Relaxed crystal structures

HgGaSbTe (Pmn21), relaxed in r2SCAN+rVV10:
{"group": "Pmn2_1", "cell": {"a": 4.395, "b": 8.984, "c": 6.326}, "sites": [["Ga", "2a", 0, 0.122, 0], ["Te", "2a", 0, 0.3783, 0.7977], ["Hg", "2a", 0, 0.6688, 1.0211], ["Sb", "2a", 0, 0.8941, 0.7346]]}

Ga2AlAsTe3 (Pc), relaxed in r2SCAN+rVV10:
{"group": "Pc", "cell": {"a": 7.14, "b": 8.256, "c": 7.121, "beta": 109.2}, "sites": [["Ga", "2a", 0, 0.3717, 0], ["Ga", "2a", 0.4799, 0.1405, -0.007], ["Al", "2a", 0.5038, 0.6183, 0.0124], ["As", "2a", 0.6292, 0.621, 0.3821], ["Te", "2a", 0.1037, 0.8832, 0.3558], ["Te", "2a", 0.114, 0.3489, 0.3933], ["Te", "2a", 0.6474, 0.1212, 0.3877]]}

Ga2AlAsTe3 (Cc), relaxed in r2SCAN+rVV10:
{"group": "Cc", "cell": {"a": 8.264, "b": 16.667, "c": 7.12, "beta": 125.42}, "sites": [["Al", "4a", 0, 0.1909, 0], ["Ga", "4a", 0.0172, 0.4307, 0.0224], ["Ga", "4a", -0.0019, 0.6843, 0.0242], ["As", "4a", 0.8712, 0.6867, 0.2627], ["Te", "4a", 0.8944, 0.9393, 0.265], ["Te", "4a", 0.8913, 0.1806, 0.2864], ["Te", "4a", 0.8484, 0.4408, 0.2474]]}
